Relaxed structures: 6H SiC(0001)B on P42/nmc ZrO2(101)

8 cells of SiC(0001)B on 3 of ZrO2(101), with [11-20] along [10-1]; the film is strained by +2.8% and +1.3% in the plane and −0.4% along its normal. The learned potential PET-MAD placed the film on the substrate, for up to three pairs of terminations. DFT then relaxed up to 6 Å on each side of the interface, with the rest of the substrate held and the rest of the film rigid, and the same atoms of each slab alone.

The strained slab of 6H SiC(0001)B alone (72 C and 72 Si atoms), relaxed in r2SCAN+rVV10:
144
Lattice="0 6.3232 0 -10.7875 0 0 0 0 34.56" pbc="T T F"
C -9.052 0.019 6.575
C -6.287 1.633 6.583
C -0.893 1.566 6.584
C -3.658 3.18 6.575
C -6.287 4.727 6.584
C -0.893 4.795 6.583
Si -5.683 0.019 7.089
Si -0.026 0.019 7.109
Si -7.979 1.351 7.092
Si -2.586 1.847 7.093
Si -5.42 3.18 7.109
Si -0.289 3.18 7.09
Si -2.585 4.513 7.093
Si -7.98 5.009 7.092
C -5.405 0.019 8.985
C -0.033 0.018 9.037
C -8.132 1.617 8.983
C -2.739 1.582 8.984
C -5.428 3.18 9.037
C -0.011 3.18 8.985
C -8.132 4.743 8.983
C -2.739 4.779 8.983
Si -9.036 0.019 9.578
Si -3.62 0.019 9.577
Si -6.307 1.618 9.579
Si -0.914 1.58 9.578
Si -9.014 3.18 9.576
Si -3.643 3.18 9.578
Si -6.307 4.742 9.578
Si -0.914 4.78 9.578
C -9.002 0.019 11.482
C -3.614 0.019 11.478
C -6.314 1.594 11.484
C -0.921 1.605 11.483
C -9.007 3.18 11.478
C -3.608 3.18 11.483
C -6.314 4.767 11.484
C -0.921 4.755 11.483
Si -7.204 0.019 12.085
Si -1.81 0.019 12.085
Si -9.9 1.599 12.085
Si -4.507 1.599 12.085
Si -7.204 3.18 12.085
Si -1.81 3.18 12.085
Si -9.9 4.761 12.085
Si -4.507 4.761 12.085
C -7.199 0.019 13.974
C -1.805 0.019 13.974
C -9.896 1.6 13.974
C -4.502 1.6 13.974
C -7.199 3.181 13.974
C -1.805 3.181 13.974
C -9.896 4.762 13.974
C -4.502 4.762 13.974
Si -5.395 0.02 14.592
Si -0.001 0.02 14.592
Si -8.091 1.6 14.592
Si -2.698 1.6 14.592
Si -5.395 3.181 14.592
Si -0.001 3.181 14.592
Si -8.091 4.762 14.592
Si -2.698 4.762 14.592
C -10.784 0.019 16.488
C -5.39 0.019 16.488
C -8.087 1.6 16.488
C -2.693 1.6 16.488
C -10.784 3.181 16.488
C -5.39 3.181 16.488
C -8.087 4.762 16.488
C -2.693 4.762 16.488
Si -7.194 0.019 17.097
Si -1.8 0.019 17.097
Si -9.891 1.6 17.097
Si -4.497 1.6 17.097
Si -7.194 3.181 17.097
Si -1.8 3.181 17.097
Si -9.891 4.762 17.097
Si -4.497 4.762 17.097
C -7.2 0.019 18.987
C -1.806 0.019 18.987
C -9.897 1.599 18.987
C -4.503 1.599 18.987
C -7.2 3.18 18.987
C -1.806 3.18 18.987
C -9.897 4.761 18.987
C -4.503 4.761 18.987
Si -9.003 0.018 19.6
Si -3.61 0.018 19.6
Si -6.307 1.599 19.6
Si -0.913 1.599 19.6
Si -9.003 3.18 19.6
Si -3.61 3.18 19.6
Si -6.307 4.761 19.6
Si -0.913 4.761 19.6
C -9.009 0.018 21.488
C -3.615 0.018 21.488
C -6.312 1.598 21.488
C -0.918 1.598 21.488
C -9.009 3.179 21.488
C -3.615 3.179 21.488
C -6.312 4.76 21.488
C -0.918 4.76 21.488
Si -5.419 0.018 22.107
Si -0.025 0.018 22.107
Si -8.116 1.598 22.107
Si -2.722 1.598 22.107
Si -5.419 3.179 22.107
Si -0.025 3.179 22.107
Si -8.116 4.76 22.107
Si -2.722 4.76 22.107
C -0.051 0.018 24.004
C -8.112 1.615 24.004
C -2.717 1.581 24.003
C -5.445 3.179 24.004
C -8.111 4.743 24.003
C -2.718 4.777 24.004
C -5.425 0.018 24.052
C -0.031 3.18 24.052
Si -9.014 0.018 24.472
Si -3.62 3.179 24.472
Si -3.613 0.018 24.638
Si -6.32 1.606 24.637
Si -0.925 1.593 24.637
Si -9.007 3.18 24.638
Si -6.319 4.755 24.637
Si -0.926 4.767 24.637
C -8.999 0.017 26.254
C -3.605 3.179 26.254
C -3.594 0.017 26.62
C -6.316 1.614 26.615
C -0.921 1.583 26.619
C -8.988 3.178 26.62
C -6.314 4.745 26.619
C -0.922 4.775 26.615
Si -7.274 0.018 27.068
Si -9.859 1.53 27.071
Si -4.467 1.669 27.067
Si -1.88 3.179 27.068
Si -4.465 4.692 27.071
Si -9.861 4.83 27.067
Si -1.807 0.017 27.295
Si -7.201 3.178 27.295
C -9.005 0.021 27.945
C -3.611 3.182 27.945

The interface (72 C, 84 O, 72 Si and 42 Zr atoms), relaxed in r2SCAN+rVV10:
270
Lattice="0 6.3232 0 -10.7875 0 0 0 0 56" pbc="T T F"
O -9.009 5.756 6.84
O -5.413 5.756 6.84
O -1.818 5.756 6.84
O -10.786 2.259 7.055
O -7.19 2.259 7.055
O -3.594 2.259 7.055
Zr -8.994 1.315 7.669
Zr -5.399 1.315 7.669
Zr -1.803 1.315 7.669
Zr -10.769 4.576 7.786
Zr -7.173 4.576 7.786
Zr -3.577 4.576 7.786
O -8.983 3.701 8.358
O -5.387 3.701 8.358
O -1.791 3.701 8.358
O -7.2 0.112 8.617
O -3.604 0.112 8.617
O -0.009 0.112 8.617
O -8.995 1.537 9.754
O -5.399 1.537 9.754
O -1.803 1.537 9.754
O -10.783 4.298 10.021
O -7.187 4.298 10.021
O -3.591 4.298 10.021
Zr -8.988 3.415 10.614
Zr -5.392 3.415 10.614
Zr -1.796 3.415 10.614
Zr -10.786 0.289 10.668
Zr -7.19 0.289 10.668
Zr -3.594 0.289 10.668
O -8.988 5.743 11.241
O -5.393 5.743 11.241
O -1.797 5.743 11.241
O -7.193 2.171 11.52
O -3.597 2.171 11.52
O -0.001 2.171 11.52
O -8.99 3.611 12.704
O -5.394 3.611 12.704
O -1.798 3.611 12.704
O -7.192 0.022 12.998
O -3.596 0.022 12.998
O 0 0.022 12.998
Zr -7.192 2.328 13.59
Zr -3.596 2.328 13.59
Zr 0 2.328 13.59
Zr -8.99 5.489 13.59
Zr -5.394 5.489 13.59
Zr -1.798 5.489 13.59
O -8.99 1.471 14.182
O -5.394 1.471 14.182
O -1.798 1.471 14.182
O -7.192 4.206 14.477
O -3.596 4.206 14.477
O 0 4.206 14.477
O -8.99 5.655 15.661
O -5.394 5.655 15.661
O -1.798 5.655 15.661
O -7.192 2.067 15.956
O -3.596 2.067 15.956
O 0 2.067 15.956
Zr -8.99 1.211 16.548
Zr -5.394 1.211 16.548
Zr -1.798 1.211 16.548
Zr -7.192 4.372 16.548
Zr -3.596 4.372 16.548
Zr 0 4.372 16.548
O -8.99 3.516 17.14
O -5.394 3.516 17.14
O -1.798 3.516 17.14
O -7.192 6.251 17.435
O -3.596 6.251 17.435
O 0 6.251 17.435
O -8.99 1.377 18.619
O -5.394 1.377 18.619
O -1.798 1.377 18.619
O -7.192 4.112 18.914
O -3.596 4.112 18.914
O 0 4.112 18.914
Zr -7.192 0.094 19.506
Zr -3.596 0.094 19.506
Zr 0 0.094 19.506
Zr -8.99 3.256 19.506
Zr -5.394 3.256 19.506
Zr -1.798 3.256 19.506
O -8.99 5.561 20.098
O -5.394 5.561 20.098
O -1.798 5.561 20.098
O -7.192 1.973 20.393
O -3.596 1.973 20.393
O 0 1.973 20.393
O -8.996 3.413 21.61
O -5.374 3.406 21.572
O -1.809 3.408 21.582
O -7.182 6.19 21.843
O -0.015 6.18 21.838
O -3.595 6.223 21.914
Zr -8.993 5.347 22.411
Zr -5.397 5.293 22.443
Zr -3.598 2.127 22.491
Zr -10.762 2.194 22.474
Zr -7.224 2.181 22.473
Zr -1.797 5.299 22.46
O -9 1.216 23.056
O -5.457 1.331 23.14
O -1.73 1.322 23.143
O -3.605 4.028 23.311
O -7.115 4.1 23.29
O -0.069 4.111 23.32
O -8.95 5.376 24.479
O -5.328 5.5 24.511
O -1.916 5.486 24.526
O -3.588 1.881 24.751
O -10.659 2.072 24.799
O -7.335 2.065 24.775
Zr -5.519 1.147 25.337
Zr -1.678 1.143 25.337
Zr -7.091 4.323 25.346
Zr -8.982 0.876 25.39
Zr -3.595 4.171 25.35
Zr -0.101 4.285 25.386
O -5.392 3.281 25.854
O -1.814 3.286 25.922
O -0.013 6.217 26.024
O -7.174 6.246 26.095
O -8.978 3.518 26.252
O -3.637 6.203 26.299
Si -3.6 0.082 27.945
Si -8.986 3.356 27.927
C -5.279 0.157 28.809
C -2.741 1.594 28.765
C -8.16 1.842 28.76
C -10.673 3.336 28.78
C -8.133 4.783 28.826
C -2.752 4.975 28.832
C -5.38 3.307 28.943
C -10.772 0.161 28.97
Si -7.191 0.143 29.213
Si -1.8 3.309 29.218
Si -1.698 0.138 29.537
Si -9.937 1.663 29.515
Si -4.537 1.804 29.513
Si -7.092 3.313 29.529
Si -4.542 4.796 29.547
Si -9.928 4.987 29.539
C -7.203 0.155 31.227
C -1.806 3.304 31.228
C -1.812 0.151 31.401
C -9.89 1.748 31.388
C -4.492 1.724 31.388
C -7.205 3.305 31.395
C -9.893 4.888 31.401
C -4.504 4.899 31.406
Si -8.995 0.157 31.96
Si -3.609 0.151 31.991
Si -6.308 1.721 31.961
Si -0.915 1.74 31.962
Si -9.002 3.314 31.991
Si -3.599 3.309 31.962
Si -6.315 4.901 31.963
Si -0.918 4.883 31.963
C -9.009 0.151 33.87
C -3.615 0.151 33.87
C -6.312 1.731 33.87
C -0.918 1.731 33.87
C -9.009 3.312 33.87
C -3.615 3.312 33.87
C -6.312 4.893 33.87
C -0.918 4.893 33.87
Si -7.205 0.151 34.48
Si -1.811 0.151 34.48
Si -9.901 1.732 34.48
Si -4.508 1.732 34.48
Si -7.205 3.313 34.48
Si -1.811 3.313 34.48
Si -9.901 4.894 34.48
Si -4.508 4.894 34.48
C -7.199 0.152 36.371
C -1.805 0.152 36.371
C -9.896 1.732 36.371
C -4.502 1.732 36.371
C -7.199 3.313 36.371
C -1.805 3.313 36.371
C -9.896 4.894 36.371
C -4.502 4.894 36.371
Si -5.395 0.152 36.984
Si -0.002 0.152 36.984
Si -8.092 1.733 36.984
Si -2.699 1.733 36.984
Si -5.395 3.313 36.984
Si -0.002 3.313 36.984
Si -8.092 4.894 36.984
Si -2.699 4.894 36.984
C -10.784 0.152 38.873
C -5.39 0.152 38.873
C -8.087 1.733 38.873
C -2.693 1.733 38.873
C -10.784 3.314 38.873
C -5.39 3.314 38.873
C -8.087 4.895 38.873
C -2.693 4.895 38.873
Si -8.98 0.153 39.49
Si -3.586 0.153 39.49
Si -6.283 1.734 39.49
Si -0.889 1.734 39.49
Si -8.98 3.314 39.49
Si -3.586 3.314 39.49
Si -6.283 4.895 39.49
Si -0.889 4.895 39.49
C -8.976 0.152 41.386
C -3.582 0.152 41.386
C -6.279 1.733 41.386
C -0.885 1.733 41.386
C -8.976 3.314 41.386
C -3.582 3.314 41.386
C -6.279 4.895 41.386
C -0.885 4.895 41.386
Si -10.78 0.152 41.995
Si -5.386 0.152 41.995
Si -8.083 1.733 41.995
Si -2.689 1.733 41.995
Si -10.78 3.314 41.995
Si -5.386 3.314 41.995
Si -8.083 4.895 41.995
Si -2.689 4.895 41.995
C -10.786 0.152 43.886
C -5.392 0.152 43.886
C -8.089 1.733 43.886
C -2.695 1.733 43.886
C -10.786 3.313 43.886
C -5.392 3.313 43.886
C -8.089 4.894 43.886
C -2.695 4.894 43.886
Si -7.195 0.152 44.498
Si -1.801 0.152 44.498
Si -9.892 1.733 44.498
Si -4.498 1.733 44.498
Si -7.195 3.313 44.498
Si -1.801 3.313 44.498
Si -9.892 4.894 44.498
Si -4.498 4.894 44.498
C -7.204 0.151 46.399
C -1.809 0.151 46.383
C -9.901 1.732 46.401
C -4.509 1.732 46.4
C -7.203 3.312 46.383
C -1.81 3.313 46.399
C -9.902 4.894 46.4
C -4.508 4.893 46.401
Si -9.009 0.151 46.922
Si -3.615 3.313 46.922
Si -3.58 0.151 47.036
Si -0.935 1.703 47.037
Si -6.328 1.76 47.036
Si -8.974 3.313 47.036
Si -6.328 4.864 47.037
Si -0.934 4.921 47.036
C -9.012 0.151 48.917
C -3.67 0.152 48.891
C -6.292 1.683 48.89
C -0.898 1.781 48.891
C -9.063 3.313 48.891
C -3.618 3.313 48.917
C -0.898 4.844 48.89
C -6.292 4.942 48.891
Si -7.146 0.152 49.108
Si -4.541 1.681 49.114
Si -9.935 1.786 49.112
Si -1.752 3.313 49.108
Si -9.935 4.842 49.114
Si -4.542 4.947 49.112

The strained slab of 6H SiC(0001)B alone (72 C and 72 Si atoms), relaxed in r2SCAN+rVV10:
144
Lattice="0 6.3232 0 -10.7875 0 0 0 0 34.56" pbc="T T F"
Si -3.596 0.186 6.716
Si -8.99 3.347 6.717
C -5.283 0.186 7.593
C -2.749 1.661 7.59
C -8.143 1.872 7.59
C -10.677 3.347 7.593
C -8.143 4.823 7.591
C -2.749 5.033 7.589
C -10.776 0.186 7.691
C -5.382 3.347 7.691
Si -7.194 0.186 7.955
Si -1.801 3.347 7.957
Si -1.681 0.185 8.277
Si -9.945 1.667 8.273
Si -4.551 1.866 8.273
Si -7.074 3.347 8.277
Si -4.551 4.828 8.273
Si -9.945 5.027 8.273
C -7.204 0.186 9.978
C -1.81 3.347 9.98
C -1.816 0.186 10.147
C -9.893 1.776 10.145
C -4.499 1.756 10.145
C -7.21 3.347 10.147
C -9.893 4.918 10.145
C -4.5 4.938 10.145
Si -8.995 0.186 10.71
Si -3.611 0.186 10.738
Si -6.314 1.757 10.711
Si -0.92 1.777 10.711
Si -9.005 3.347 10.738
Si -3.602 3.347 10.71
Si -6.314 4.938 10.711
Si -0.92 4.918 10.711
C -9.011 0.186 12.618
C -3.617 0.186 12.618
C -6.314 1.766 12.618
C -0.92 1.766 12.618
C -9.011 3.347 12.618
C -3.617 3.347 12.618
C -6.314 4.928 12.618
C -0.92 4.928 12.618
Si -7.207 0.186 13.228
Si -1.813 0.186 13.228
Si -9.904 1.767 13.228
Si -4.51 1.767 13.228
Si -7.207 3.348 13.228
Si -1.813 3.348 13.228
Si -9.904 4.928 13.228
Si -4.51 4.928 13.228
C -7.201 0.187 15.119
C -1.807 0.187 15.119
C -9.898 1.767 15.119
C -4.504 1.767 15.119
C -7.201 3.348 15.119
C -1.807 3.348 15.119
C -9.898 4.929 15.119
C -4.504 4.929 15.119
Si -5.398 0.187 15.732
Si -0.004 0.187 15.732
Si -8.095 1.768 15.732
Si -2.701 1.768 15.732
Si -5.398 3.349 15.732
Si -0.004 3.349 15.732
Si -8.095 4.929 15.732
Si -2.701 4.929 15.732
C -10.786 0.187 17.621
C -5.393 0.187 17.621
C -8.089 1.768 17.621
C -2.696 1.768 17.621
C -10.786 3.349 17.621
C -5.393 3.349 17.621
C -8.089 4.93 17.621
C -2.696 4.93 17.621
Si -8.982 0.188 18.239
Si -3.589 0.188 18.239
Si -6.286 1.769 18.239
Si -0.892 1.769 18.239
Si -8.982 3.349 18.239
Si -3.589 3.349 18.239
Si -6.286 4.93 18.239
Si -0.892 4.93 18.239
C -8.978 0.188 20.134
C -3.584 0.188 20.134
C -6.281 1.768 20.134
C -0.887 1.768 20.134
C -8.978 3.349 20.134
C -3.584 3.349 20.134
C -6.281 4.93 20.134
C -0.887 4.93 20.134
Si -10.782 0.188 20.743
Si -5.388 0.188 20.743
Si -8.085 1.768 20.743
Si -2.691 1.768 20.743
Si -10.782 3.349 20.743
Si -5.388 3.349 20.743
Si -8.085 4.93 20.743
Si -2.691 4.93 20.743
C -5.394 0.187 22.634
C 0 0.187 22.634
C -8.091 1.768 22.634
C -2.697 1.768 22.634
C -5.394 3.348 22.634
C 0 3.348 22.634
C -8.091 4.929 22.634
C -2.697 4.929 22.634
Si -7.197 0.187 23.247
Si -1.804 0.187 23.247
Si -9.894 1.768 23.247
Si -4.5 1.768 23.247
Si -7.197 3.348 23.247
Si -1.804 3.348 23.247
Si -9.894 4.929 23.247
Si -4.5 4.929 23.247
C -7.206 0.186 25.147
C -1.811 0.186 25.131
C -9.903 1.767 25.149
C -4.511 1.767 25.148
C -7.205 3.347 25.131
C -1.812 3.348 25.147
C -9.905 4.929 25.148
C -4.51 4.928 25.149
Si -9.011 0.186 25.67
Si -3.617 3.348 25.67
Si -3.582 0.186 25.784
Si -0.937 1.738 25.785
Si -6.33 1.795 25.784
Si -8.976 3.348 25.784
Si -6.331 4.899 25.785
Si -0.936 4.956 25.784
C -3.672 0.187 27.639
C -6.294 1.718 27.638
C -0.9 1.816 27.639
C -9.066 3.348 27.639
C -0.9 4.879 27.638
C -6.294 4.977 27.639
C -9.014 0.186 27.665
C -3.62 3.348 27.665
Si -7.148 0.187 27.856
Si -4.544 1.716 27.862
Si -9.938 1.821 27.86
Si -1.754 3.349 27.856
Si -9.937 4.877 27.862
Si -4.544 4.982 27.86

The interface (72 C, 84 O, 72 Si and 42 Zr atoms), relaxed in r2SCAN+rVV10:
270
Lattice="0 6.3232 0 -10.7875 0 0 0 0 56" pbc="T T F"
O -9.009 5.756 6.814
O -5.413 5.756 6.814
O -1.818 5.756 6.814
O -10.786 2.259 7.029
O -7.19 2.259 7.029
O -3.594 2.259 7.029
Zr -8.994 1.315 7.643
Zr -5.399 1.315 7.643
Zr -1.803 1.315 7.643
Zr -10.769 4.576 7.76
Zr -7.173 4.576 7.76
Zr -3.577 4.576 7.76
O -8.983 3.701 8.332
O -5.387 3.701 8.332
O -1.791 3.701 8.332
O -7.2 0.112 8.591
O -3.604 0.112 8.591
O -0.009 0.112 8.591
O -8.995 1.537 9.727
O -5.399 1.537 9.727
O -1.803 1.537 9.727
O -10.783 4.298 9.995
O -7.187 4.298 9.995
O -3.591 4.298 9.995
Zr -10.786 0.289 10.642
Zr -7.19 0.289 10.642
Zr -3.594 0.289 10.642
Zr -8.988 3.415 10.588
Zr -5.392 3.415 10.588
Zr -1.796 3.415 10.588
O -8.988 5.743 11.214
O -5.393 5.743 11.214
O -1.797 5.743 11.214
O -7.193 2.171 11.494
O -3.597 2.171 11.494
O -0.001 2.171 11.494
O -8.99 3.611 12.677
O -5.394 3.611 12.677
O -1.798 3.611 12.677
O -7.192 0.022 12.972
O -3.596 0.022 12.972
O 0 0.022 12.972
Zr -7.192 2.328 13.564
Zr -3.596 2.328 13.564
Zr 0 2.328 13.564
Zr -8.99 5.489 13.564
Zr -5.394 5.489 13.564
Zr -1.798 5.489 13.564
O -8.99 1.471 14.156
O -5.394 1.471 14.156
O -1.798 1.471 14.156
O -7.192 4.206 14.451
O -3.596 4.206 14.451
O 0 4.206 14.451
O -8.99 5.655 15.635
O -5.394 5.655 15.635
O -1.798 5.655 15.635
O -7.192 2.067 15.93
O -3.596 2.067 15.93
O 0 2.067 15.93
Zr -8.99 1.211 16.522
Zr -5.394 1.211 16.522
Zr -1.798 1.211 16.522
Zr -7.192 4.372 16.522
Zr -3.596 4.372 16.522
Zr 0 4.372 16.522
O -8.99 3.516 17.114
O -5.394 3.516 17.114
O -1.798 3.516 17.114
O -7.192 6.251 17.409
O -3.596 6.251 17.409
O 0 6.251 17.409
O -8.99 1.377 18.593
O -5.394 1.377 18.593
O -1.798 1.377 18.593
O -7.192 4.112 18.888
O -3.596 4.112 18.888
O 0 4.112 18.888
Zr -7.192 0.094 19.48
Zr -3.596 0.094 19.48
Zr 0 0.094 19.48
Zr -8.99 3.256 19.48
Zr -5.394 3.256 19.48
Zr -1.798 3.256 19.48
O -8.99 5.561 20.072
O -5.394 5.561 20.072
O -1.798 5.561 20.072
O -7.192 1.973 20.367
O -3.596 1.973 20.367
O 0 1.973 20.367
O -5.378 3.405 21.545
O -8.994 3.411 21.584
O -1.807 3.405 21.555
O -7.181 6.184 21.817
O -0.014 6.175 21.813
O -3.594 6.216 21.887
Zr -10.762 2.186 22.45
Zr -7.222 2.179 22.448
Zr -8.991 5.343 22.389
Zr -5.397 5.29 22.419
Zr -1.795 5.293 22.432
Zr -3.596 2.12 22.464
O -8.999 1.21 23.029
O -5.453 1.326 23.109
O -1.733 1.316 23.117
O -3.605 4.017 23.287
O -7.115 4.096 23.27
O -0.064 4.103 23.295
O -8.952 5.367 24.461
O -5.322 5.498 24.486
O -1.909 5.474 24.494
O -3.59 1.864 24.732
O -7.329 2.046 24.741
O -10.66 2.059 24.77
Zr -5.52 1.137 25.307
Zr -1.68 1.127 25.316
Zr -3.591 4.159 25.325
Zr -7.093 4.317 25.328
Zr -8.983 0.873 25.369
Zr -0.096 4.274 25.359
O -5.394 3.279 25.823
O -1.809 3.273 25.893
O -0.015 6.207 25.999
O -7.172 6.235 26.071
O -8.972 3.48 26.227
O -3.609 6.17 26.279
Si -3.574 0.018 27.929
Si -8.964 3.29 27.905
C -2.711 1.523 28.741
C -8.134 1.771 28.731
C -5.252 0.082 28.787
C -10.647 3.262 28.758
C -8.102 4.712 28.799
C -2.726 4.902 28.804
C -10.743 0.084 28.941
C -5.352 3.231 28.914
Si -7.161 0.071 29.196
Si -1.771 3.235 29.201
Si -1.667 0.064 29.517
Si -9.91 1.585 29.496
Si -4.511 1.733 29.498
Si -7.061 3.239 29.508
Si -4.517 4.719 29.526
Si -9.901 4.916 29.523
C -7.173 0.08 31.208
C -1.775 3.23 31.21
C -1.78 0.075 31.384
C -9.863 1.666 31.372
C -4.466 1.653 31.373
C -7.171 3.229 31.378
C -9.868 4.815 31.387
C -4.478 4.818 31.389
Si -5.374 0.077 31.931
Si -8.06 1.65 31.933
Si -2.664 1.659 31.934
Si -10.766 3.236 31.934
Si -8.058 4.822 31.931
Si -2.666 4.81 31.932
Si -10.759 0.079 31.964
Si -5.365 3.231 31.968
C -10.753 0.074 33.836
C -5.359 0.074 33.836
C -8.056 1.655 33.836
C -2.663 1.655 33.836
C -10.753 3.236 33.836
C -5.359 3.236 33.836
C -8.056 4.817 33.836
C -2.663 4.817 33.836
Si -8.95 0.074 34.449
Si -3.556 0.074 34.449
Si -6.253 1.655 34.449
Si -0.859 1.655 34.449
Si -8.95 3.236 34.449
Si -3.556 3.236 34.449
Si -6.253 4.817 34.449
Si -0.859 4.817 34.449
C -8.945 0.075 36.338
C -3.551 0.075 36.338
C -6.248 1.656 36.338
C -0.854 1.656 36.338
C -8.945 3.237 36.338
C -3.551 3.237 36.338
C -6.248 4.817 36.338
C -0.854 4.817 36.338
Si -7.141 0.075 36.956
Si -1.747 0.075 36.956
Si -9.838 1.656 36.956
Si -4.444 1.656 36.956
Si -7.141 3.237 36.956
Si -1.747 3.237 36.956
Si -9.838 4.818 36.956
Si -4.444 4.818 36.956
C -7.136 0.075 38.852
C -1.743 0.075 38.852
C -9.833 1.656 38.852
C -4.44 1.656 38.852
C -7.136 3.237 38.852
C -1.743 3.237 38.852
C -9.833 4.818 38.852
C -4.44 4.818 38.852
Si -8.94 0.075 39.461
Si -3.546 0.075 39.461
Si -6.243 1.656 39.461
Si -0.85 1.656 39.461
Si -8.94 3.237 39.461
Si -3.546 3.237 39.461
Si -6.243 4.817 39.461
Si -0.85 4.817 39.461
C -8.946 0.074 41.351
C -3.552 0.074 41.351
C -6.249 1.655 41.351
C -0.856 1.655 41.351
C -8.946 3.236 41.351
C -3.552 3.236 41.351
C -6.249 4.817 41.351
C -0.856 4.817 41.351
Si -10.749 0.074 41.964
Si -5.356 0.074 41.964
Si -8.053 1.655 41.964
Si -2.659 1.655 41.964
Si -10.749 3.236 41.964
Si -5.356 3.236 41.964
Si -8.053 4.817 41.964
Si -2.659 4.817 41.964
C -10.755 0.073 43.852
C -5.361 0.073 43.852
C -8.058 1.654 43.852
C -2.664 1.654 43.852
C -10.755 3.235 43.852
C -5.361 3.235 43.852
C -8.058 4.816 43.852
C -2.664 4.816 43.852
Si -7.165 0.073 44.471
Si -1.771 0.073 44.471
Si -9.861 1.654 44.471
Si -4.468 1.654 44.471
Si -7.165 3.235 44.471
Si -1.771 3.235 44.471
Si -9.861 4.816 44.471
Si -4.468 4.816 44.471
C -7.17 0.071 46.379
C -1.776 0.075 46.379
C -9.871 1.654 46.38
C -4.474 1.653 46.35
C -7.17 3.237 46.379
C -1.777 3.232 46.379
C -9.868 4.815 46.35
C -4.478 4.816 46.38
Si -8.063 1.655 46.905
Si -2.669 4.816 46.905
Si -10.762 0.078 46.996
Si -5.37 0.068 46.998
Si -2.665 1.654 46.995
Si -10.764 3.23 46.998
Si -5.368 3.24 46.996
Si -8.058 4.816 46.995
C -10.721 0.011 48.876
C -5.328 0.129 48.88
C -8.053 1.652 48.917
C -2.722 1.653 48.88
C -5.327 3.172 48.876
C -10.722 3.291 48.88
C -8.115 4.815 48.88
C -2.659 4.813 48.917
Si -8.971 0.029 49.148
Si -3.577 0.115 49.145
Si -6.198 1.652 49.144
Si -3.577 3.191 49.148
Si -8.971 3.276 49.145
Si -0.804 4.814 49.144

The strained slab of 6H SiC(0001)B alone (72 C and 72 Si atoms), relaxed in r2SCAN+rVV10:
144
Lattice="0 6.3232 0 -10.7875 0 0 0 0 34.56" pbc="T T F"
Si -3.56 0.074 6.684
Si -8.954 3.235 6.683
C -5.247 0.074 7.556
C -2.714 1.549 7.554
C -8.108 1.76 7.553
C -10.64 3.236 7.556
C -8.108 4.711 7.553
C -2.714 4.922 7.554
C -10.741 0.074 7.653
C -5.347 3.236 7.653
Si -7.159 0.074 7.927
Si -1.765 3.236 7.927
Si -1.644 0.074 8.247
Si -9.91 1.554 8.242
Si -4.517 1.756 8.242
Si -7.038 3.236 8.247
Si -4.517 4.715 8.243
Si -9.91 4.917 8.242
C -7.166 0.074 9.948
C -1.772 3.235 9.948
C -1.778 0.074 10.12
C -4.465 1.647 10.119
C -9.859 1.662 10.118
C -7.172 3.235 10.12
C -9.859 4.809 10.119
C -4.465 4.824 10.119
Si -10.754 0.074 10.698
Si -5.369 0.074 10.668
Si -8.055 1.65 10.669
Si -2.661 1.66 10.668
Si -10.762 3.236 10.668
Si -5.36 3.236 10.698
Si -8.054 4.822 10.668
Si -2.66 4.811 10.668
C -10.748 0.074 12.571
C -5.354 0.074 12.571
C -8.051 1.655 12.571
C -2.657 1.655 12.571
C -10.748 3.236 12.571
C -5.354 3.236 12.571
C -8.051 4.816 12.571
C -2.657 4.816 12.571
Si -8.944 0.074 13.184
Si -3.551 0.074 13.184
Si -6.247 1.655 13.184
Si -0.854 1.655 13.184
Si -8.944 3.236 13.184
Si -3.551 3.236 13.184
Si -6.247 4.817 13.184
Si -0.854 4.817 13.184
C -8.939 0.075 15.073
C -3.546 0.075 15.073
C -6.242 1.656 15.073
C -0.849 1.656 15.073
C -8.939 3.236 15.073
C -3.546 3.236 15.073
C -6.242 4.817 15.073
C -0.849 4.817 15.073
Si -7.135 0.075 15.691
Si -1.742 0.075 15.691
Si -9.832 1.656 15.691
Si -4.438 1.656 15.691
Si -7.135 3.237 15.691
Si -1.742 3.237 15.691
Si -9.832 4.818 15.691
Si -4.438 4.818 15.691
C -7.131 0.075 17.586
C -1.737 0.075 17.586
C -9.828 1.656 17.586
C -4.434 1.656 17.586
C -7.131 3.236 17.586
C -1.737 3.236 17.586
C -9.828 4.817 17.586
C -4.434 4.817 17.586
Si -8.935 0.075 18.195
Si -3.541 0.075 18.195
Si -6.238 1.656 18.195
Si -0.844 1.656 18.195
Si -8.935 3.236 18.195
Si -3.541 3.236 18.195
Si -6.238 4.817 18.195
Si -0.844 4.817 18.195
C -8.941 0.074 20.086
C -3.547 0.074 20.086
C -6.244 1.655 20.086
C -0.85 1.655 20.086
C -8.941 3.236 20.086
C -3.547 3.236 20.086
C -6.244 4.816 20.086
C -0.85 4.816 20.086
Si -10.744 0.074 20.699
Si -5.35 0.074 20.699
Si -8.047 1.655 20.699
Si -2.653 1.655 20.699
Si -10.744 3.236 20.699
Si -5.35 3.236 20.699
Si -8.047 4.816 20.699
Si -2.653 4.816 20.699
C -10.749 0.073 22.587
C -5.356 0.073 22.587
C -8.053 1.654 22.587
C -2.659 1.654 22.587
C -10.749 3.235 22.587
C -5.356 3.235 22.587
C -8.053 4.816 22.587
C -2.659 4.816 22.587
Si -7.159 0.073 23.205
Si -1.765 0.073 23.205
Si -9.856 1.654 23.205
Si -4.462 1.654 23.205
Si -7.159 3.235 23.205
Si -1.765 3.235 23.205
Si -9.856 4.815 23.205
Si -4.462 4.815 23.205
C -7.165 0.07 25.113
C -1.771 0.075 25.113
C -9.866 1.654 25.114
C -4.469 1.653 25.085
C -7.165 3.237 25.113
C -1.771 3.232 25.113
C -9.863 4.815 25.085
C -4.472 4.816 25.114
Si -8.057 1.655 25.639
Si -2.663 4.816 25.639
Si -10.756 0.078 25.731
Si -5.364 0.068 25.733
Si -2.659 1.654 25.729
Si -10.758 3.23 25.733
Si -5.363 3.24 25.731
Si -8.053 4.815 25.729
C -10.715 0.01 27.611
C -5.323 0.129 27.615
C -2.716 1.653 27.614
C -5.322 3.172 27.611
C -10.716 3.291 27.615
C -8.11 4.814 27.614
C -8.047 1.651 27.652
C -2.654 4.813 27.652
Si -8.966 0.029 27.883
Si -3.572 0.115 27.88
Si -6.193 1.652 27.878
Si -3.572 3.191 27.883
Si -8.966 3.276 27.88
Si -0.799 4.814 27.878
